Relaxed surfaces of RhSiNa (P4/nmm)

Miller indices refer to the conventional cell with roughly a = 4.0 Å, c = 6.6 Å. A slab's termination, or an adsorbate's site, needn't be the most stable one. Unless it was free, the lattice is the bulk crystal's, which may come from another functional.

A (001) slab (4 Na, 4 Rh and 4 Si atoms), relaxed in r2SCAN:
12
Lattice="4.0669 0 0 0 4.0669 0 0 0 26.4164" pbc="T T F"
Na 3.05 3.05 7.434
Si 1.017 1.017 8.585
Rh 3.05 1.017 9.789
Rh 1.017 3.05 9.789
Si 3.05 3.05 11.004
Na 1.017 1.017 12.176
Na 3.05 3.05 14.241
Si 1.017 1.017 15.412
Rh 3.05 1.017 16.627
Rh 1.017 3.05 16.627
Si 3.05 3.05 17.832
Na 1.017 1.017 18.983

A (111) slab (10 Na, 10 Rh and 10 Si atoms), relaxed in r2SCAN:
30
Lattice="5.7515 0 0 2.8757 7.4119 0 0 0 27.1345" pbc="T T F"
Na 2.876 1.636 7.46
Si 5.751 0.573 7.609
Na 5.751 3.725 8.433
Rh 4.358 6.479 8.402
Rh 7.145 6.479 8.402
Si 2.876 4.797 9.053
Si 5.751 7.004 10.191
Na 5.751 0.569 10.62
Rh 4.317 5.204 10.914
Rh 7.186 5.204 10.914
Na 2.876 2.498 11.238
Si 5.751 3.556 11.753
Si 2.876 5.718 12.71
Na 5.751 6.829 13.182
Rh 4.32 4.065 13.567
Rh 7.183 4.065 13.567
Na 5.751 1.3 13.953
Si 2.876 2.411 14.425
Si 5.751 4.574 15.382
Na 2.876 5.631 15.896
Rh 1.435 2.925 16.221
Rh 4.317 2.925 16.221
Na 2.876 0.148 16.514
Si 5.751 1.125 16.943
Si 2.876 3.332 18.081
Rh 1.393 1.65 18.732
Rh 4.358 1.65 18.732
Na 5.751 4.404 18.702
Si 2.876 0.145 19.526
Na 2.876 6.494 19.674

A (100) slab (8 Na, 8 Rh and 8 Si atoms), relaxed in r2SCAN:
24
Lattice="4.0669 0 0 0 6.8313 0 0 0 29.0542" pbc="T T F"
Na 3.05 4.604 7.186
Si 3.05 1.227 7.443
Rh 1.017 0.189 7.536
Si 1.017 5.629 9.411
Rh 3.05 0.022 9.464
Na 1.017 2.454 9.474
Rh 1.017 0.003 11.475
Si 3.05 1.22 11.495
Na 3.05 4.459 11.463
Na 1.017 2.388 13.509
Si 1.017 5.625 13.504
Rh 3.05 6.829 13.516
Rh 1.017 0.002 15.539
Si 3.05 1.207 15.55
Na 3.05 4.443 15.545
Na 1.017 2.372 17.591
Si 1.017 5.611 17.559
Rh 3.05 6.828 17.579
Si 3.05 1.202 19.643
Na 3.05 4.377 19.58
Rh 1.017 6.809 19.59
Rh 3.05 6.642 21.519
Si 1.017 5.604 21.612
Na 1.017 2.227 21.869

A (223) slab (18 Na, 18 Rh and 18 Si atoms), relaxed in r2SCAN:
54
Lattice="5.7515 0 0 2.8757 16.1584 0 0 0 25.6872" pbc="T T F"
Si 5.751 0.32 7.602
Na 2.876 1.383 7.608
Na 5.751 12.291 7.731
Rh 4.349 14.88 8.201
Rh 7.154 14.88 8.201
Si 2.876 13.133 8.57
Si 2.876 7.478 8.751
Na 5.751 3.185 8.943
Na 5.751 8.515 9.022
Rh 1.397 5.876 9.327
Rh 4.355 5.876 9.327
Si 2.876 4.123 9.713
Si 5.751 15.038 10.047
Na 2.876 10.405 10.228
Rh 4.319 13.147 10.446
Rh 7.184 13.147 10.446
Na 2.876 15.933 10.606
Si 5.751 11.358 10.955
Si 5.751 6.097 11.175
Na 2.876 1.533 11.508
Rh 1.439 4.232 11.613
Rh 4.313 4.232 11.613
Na 2.876 7.009 11.743
Si 5.751 2.489 12.207
Si 2.876 13.332 12.312
Na 5.751 8.78 12.706
Rh 4.324 11.552 12.844
Rh 7.179 11.552 12.844
Na 5.751 14.324 12.982
Si 2.876 9.772 13.375
Si 2.876 4.457 13.48
Na 2.876 16.095 13.944
Rh 1.437 2.714 14.074
Rh 4.315 2.714 14.074
Na 5.751 5.413 14.179
Si 2.876 0.849 14.512
Si 5.751 11.747 14.732
Na 2.876 7.171 15.081
Rh 4.319 9.958 15.241
Rh 7.184 9.958 15.241
Na 2.876 12.7 15.459
Si 5.751 8.067 15.64
Si 5.751 2.823 15.974
Rh 1.479 1.07 16.36
Rh 4.272 1.07 16.36
Na 2.876 3.761 16.744
Na 5.751 14.589 16.666
Si 2.876 15.626 16.936
Si 2.876 9.972 17.117
Rh 4.349 8.225 17.486
Rh 7.154 8.225 17.486
Na 5.751 10.814 17.956
Na 5.751 5.563 18.079
Si 2.876 6.626 18.085

A (101) slab (8 Na, 8 Rh and 8 Si atoms), relaxed in r2SCAN:
24
Lattice="4.0669 0 0 0 7.9502 0 0 0 28.2874" pbc="T T F"
Si 3.05 3.6 7.508
Rh 1.017 4.349 8.184
Na 1.017 1.427 8.446
Na 3.05 6.358 9.297
Rh 3.05 3.329 9.842
Si 1.017 4.376 10.526
Si 3.05 1.187 10.86
Rh 1.017 2.212 11.506
Na 1.017 7.097 12.081
Na 3.05 4.284 12.791
Rh 3.05 1.17 13.247
Si 1.017 2.212 13.861
Si 3.05 7.075 14.426
Rh 1.017 0.167 15.04
Na 1.017 5.004 15.497
Na 3.05 2.191 16.206
Rh 3.05 7.076 16.781
Si 1.017 0.15 17.427
Si 3.05 4.912 17.761
Rh 1.017 5.959 18.445
Na 1.017 2.93 18.99
Na 3.05 7.86 19.842
Rh 3.05 4.939 20.104
Si 1.017 5.687 20.779

A (302) slab (18 Na, 18 Rh and 18 Si atoms), relaxed in r2SCAN:
54
Lattice="4.0669 0 0 0 22.049 0 0 0 27.682" pbc="T T F"
Si 3.05 4.666 7.317
Rh 1.017 5.477 7.889
Na 1.017 2.621 8.537
Na 3.05 7.767 8.568
Si 3.05 18.573 8.717
Rh 1.017 19.438 9.247
Rh 3.05 4.716 9.664
Na 3.05 21.637 9.9
Na 1.017 16.616 10.04
Si 3.05 10.524 10.146
Si 1.017 5.842 10.195
Rh 1.017 11.441 10.649
Si 3.05 2.701 10.928
Rh 3.05 18.737 11.063
Na 3.05 13.653 11.303
Rh 1.017 3.809 11.434
Si 1.017 19.878 11.544
Na 1.017 8.62 11.568
Si 3.05 16.8 12.429
Na 1.017 0.815 12.451
Na 3.05 6.016 12.486
Rh 3.05 10.803 12.497
Si 1.017 11.929 12.928
Rh 1.017 17.933 12.907
Rh 3.05 2.993 13.293
Si 1.017 4.119 13.765
Na 3.05 20.166 13.802
Si 3.05 8.928 13.917
Na 1.017 14.93 13.88
Rh 1.017 10.054 14.389
Si 3.05 1.118 14.754
Rh 3.05 17.163 14.775
Rh 1.017 2.245 15.185
Na 1.017 7.031 15.196
Na 3.05 12.233 15.231
Si 1.017 18.296 15.253
Na 3.05 4.428 16.114
Si 3.05 15.219 16.138
Rh 3.05 9.239 16.248
Na 1.017 21.443 16.379
Rh 1.017 16.359 16.619
Si 1.017 10.346 16.754
Rh 3.05 1.607 17.033
Si 1.017 2.523 17.536
Si 3.05 7.205 17.487
Na 3.05 18.48 17.642
Na 1.017 13.459 17.782
Rh 1.017 8.331 18.018
Rh 3.05 15.659 18.434
Si 1.017 16.524 18.965
Na 1.017 5.28 19.114
Na 3.05 10.427 19.145
Rh 3.05 7.57 19.793
Si 1.017 8.382 20.365

A (203) slab (14 Na, 14 Rh and 14 Si atoms), relaxed in r2SCAN:
42
Lattice="4.0669 0 0 0 18.3173 0 0 0 27.0471" pbc="T T F"
Si 3.05 2.338 7.545
Na 1.017 0.001 8.196
Rh 1.017 2.976 8.322
Si 3.05 10.223 9.06
Na 1.017 7.929 9.624
Rh 3.05 1.732 9.812
Na 3.05 4.799 9.786
Rh 1.017 10.842 9.862
Si 3.05 17.796 10.495
Si 1.017 2.654 10.642
Na 1.017 15.645 11.132
Rh 1.017 0.379 11.308
Rh 3.05 9.544 11.315
Na 3.05 12.616 11.315
Si 3.05 7.26 11.937
Si 1.017 10.441 12.166
Na 1.017 5.035 12.656
Rh 1.017 8.156 12.776
Rh 3.05 17.34 12.804
Na 3.05 2.153 12.873
Si 3.05 15.052 13.409
Si 1.017 18.229 13.638
Na 1.017 12.81 14.174
Rh 1.017 15.941 14.243
Rh 3.05 6.808 14.271
Na 3.05 9.929 14.391
Si 3.05 4.523 14.881
Si 1.017 7.704 15.11
Na 1.017 2.348 15.732
Rh 1.017 5.42 15.732
Rh 3.05 14.585 15.739
Na 3.05 17.635 15.915
Si 3.05 12.31 16.406
Si 1.017 15.485 16.553
Rh 3.05 4.121 17.185
Rh 1.017 13.232 17.235
Na 1.017 10.165 17.262
Na 3.05 7.034 17.423
Si 1.017 4.74 17.987
Rh 3.05 11.988 18.725
Na 3.05 14.963 18.851
Si 1.017 12.625 19.503

A (201) slab (12 Na, 12 Rh and 12 Si atoms), relaxed in r2SCAN:
36
Lattice="4.0669 0 0 0 14.255 0 0 0 27.2033" pbc="T T F"
Si 3.05 5.006 7.306
Rh 1.017 5.864 7.798
Na 3.05 8.213 8.257
Na 1.017 3.086 8.72
Si 3.05 11.118 9.536
Rh 3.05 5.277 9.639
Rh 1.017 12.086 9.935
Si 1.017 6.447 10.062
Na 3.05 0.118 10.307
Si 3.05 3.384 11.085
Na 1.017 9.372 11.138
Rh 1.017 4.538 11.485
Rh 3.05 11.659 11.839
Si 1.017 12.828 12.149
Na 3.05 6.846 12.322
Na 1.017 1.65 12.769
Rh 3.05 3.902 13.413
Si 3.05 9.929 13.43
Si 1.017 5.072 13.773
Rh 1.017 11.099 13.791
Na 3.05 13.351 14.435
Na 1.017 8.155 14.882
Si 3.05 2.173 15.054
Rh 1.017 3.342 15.365
Rh 3.05 10.463 15.718
Na 3.05 5.629 16.065
Si 1.017 11.617 16.118
Na 1.017 0.628 16.896
Si 3.05 8.554 17.141
Rh 3.05 2.915 17.268
Rh 1.017 9.724 17.565
Si 1.017 3.883 17.668
Na 3.05 11.915 18.483
Na 1.017 6.788 18.947
Rh 3.05 9.137 19.405
Si 1.017 9.995 19.898

A (301) slab (16 Na, 16 Rh and 16 Si atoms), relaxed in r2SCAN:
48
Lattice="4.0669 0 0 0 20.8935 0 0 0 25.7204" pbc="T T F"
Na 1.017 4.913 7.15
Rh 3.05 6.861 8.089
Si 3.05 19.488 8.117
Si 1.017 7.897 8.251
Rh 1.017 20.352 8.537
Na 1.017 11.092 8.635
Na 3.05 1.8 8.912
Rh 3.05 13.317 9.475
Si 3.05 5.026 9.555
Si 1.017 14.347 9.563
Na 1.017 17.54 9.668
Rh 1.017 6.213 9.917
Rh 3.05 19.969 10.433
Na 3.05 8.582 10.493
Si 1.017 0.278 10.723
Si 3.05 11.635 11.081
Na 1.017 3.42 11.318
Rh 1.017 12.824 11.36
Na 3.05 15.176 11.765
Rh 3.05 5.732 11.852
Si 3.05 18.314 12.119
Si 1.017 6.909 12.161
Rh 1.017 19.495 12.394
Na 1.017 10.067 12.821
Na 3.05 0.959 12.899
Rh 3.05 12.425 13.327
Si 3.05 4.117 13.559
Si 1.017 13.606 13.601
Rh 1.017 5.295 13.868
Na 1.017 16.744 13.955
Na 3.05 7.606 14.402
Rh 3.05 19.096 14.36
Si 1.017 20.285 14.64
Si 3.05 10.748 14.997
Na 1.017 2.444 15.227
Rh 1.017 11.951 15.288
Rh 3.05 4.814 15.804
Na 3.05 14.38 16.053
Si 1.017 6.001 16.165
Si 3.05 17.573 16.157
Rh 1.017 18.603 16.245
Na 1.017 9.226 16.808
Na 3.05 20.828 17.085
Rh 3.05 11.567 17.183
Si 3.05 3.129 17.469
Rh 1.017 4.165 17.632
Si 1.017 12.432 17.604
Na 3.05 6.114 18.57

A (301) slab (16 Na, 16 Rh and 16 Si atoms), relaxed in r2SCAN:
48
Lattice="4.0669 0 0 0 20.8935 0 0 0 25.2633" pbc="T T F"
Si 3.05 5.383 7.385
Na 1.017 18.134 7.468
Rh 1.017 6.248 7.808
Na 3.05 8.624 7.982
Rh 3.05 20.093 8.373
Si 1.017 0.25 8.527
Na 1.017 3.449 8.878
Si 3.05 11.677 8.877
Rh 1.017 12.682 9.19
Na 3.05 15.016 9.36
Rh 3.05 5.878 9.697
Si 3.05 18.292 9.882
Si 1.017 7.061 9.99
Rh 1.017 19.48 10.198
Na 3.05 1.017 10.734
Na 1.017 10.089 10.659
Rh 3.05 12.436 11.117
Si 3.05 4.184 11.342
Si 1.017 13.63 11.322
Rh 1.017 5.36 11.645
Na 1.017 16.74 11.72
Na 3.05 7.673 12.221
Rh 3.05 19.064 12.151
Si 1.017 20.269 12.405
Si 3.05 10.86 12.858
Na 1.017 2.562 13.043
Rh 1.017 12.064 13.112
Na 3.05 14.388 13.544
Rh 3.05 4.875 13.618
Si 1.017 6.051 13.921
Si 3.05 17.498 13.942
Rh 1.017 18.692 14.147
Na 1.017 9.217 14.529
Na 3.05 0.145 14.605
Rh 3.05 11.649 15.066
Si 3.05 3.174 15.273
Si 1.017 12.837 15.382
Rh 1.017 4.357 15.566
Na 1.017 16.112 15.904
Rh 3.05 18.446 16.073
Na 3.05 6.786 16.385
Si 1.017 19.451 16.386
Si 3.05 9.985 16.737
Rh 1.017 11.036 16.89
Na 1.017 1.611 17.282
Rh 3.05 3.986 17.456
Na 3.05 12.994 17.795
Si 1.017 4.852 17.879

A (103) slab (12 Na, 12 Rh and 12 Si atoms), relaxed in r2SCAN:
36
Lattice="4.0669 0 0 0 13.983 0 0 0 27.9187" pbc="T T F"
Na 1.017 1.271 7.457
Si 3.05 3.68 7.589
Rh 1.017 4.044 8.53
Si 3.05 0.028 9.44
Na 1.017 11.688 9.442
Rh 3.05 2.387 9.543
Rh 1.017 0.633 10.492
Na 3.05 5.31 10.49
Si 1.017 3.005 10.635
Na 1.017 8.269 11.382
Si 3.05 10.523 11.469
Rh 3.05 12.873 11.506
Rh 1.017 11.116 12.524
Na 3.05 1.83 12.595
Si 1.017 13.478 12.56
Na 1.017 4.613 13.341
Si 3.05 6.981 13.339
Rh 3.05 9.346 13.506
Rh 1.017 7.552 14.413
Si 1.017 9.917 14.579
Na 3.05 12.285 14.578
Na 1.017 1.085 15.324
Si 3.05 3.42 15.359
Rh 3.05 5.782 15.395
Rh 1.017 4.025 16.413
Si 1.017 6.375 16.45
Na 3.05 8.629 16.537
Si 3.05 13.893 17.284
Rh 3.05 2.282 17.426
Na 1.017 11.588 17.428
Rh 1.017 0.528 18.375
Si 1.017 2.887 18.478
Na 3.05 5.21 18.477
Rh 3.05 12.854 19.389
Si 1.017 13.218 20.33
Na 3.05 1.644 20.462
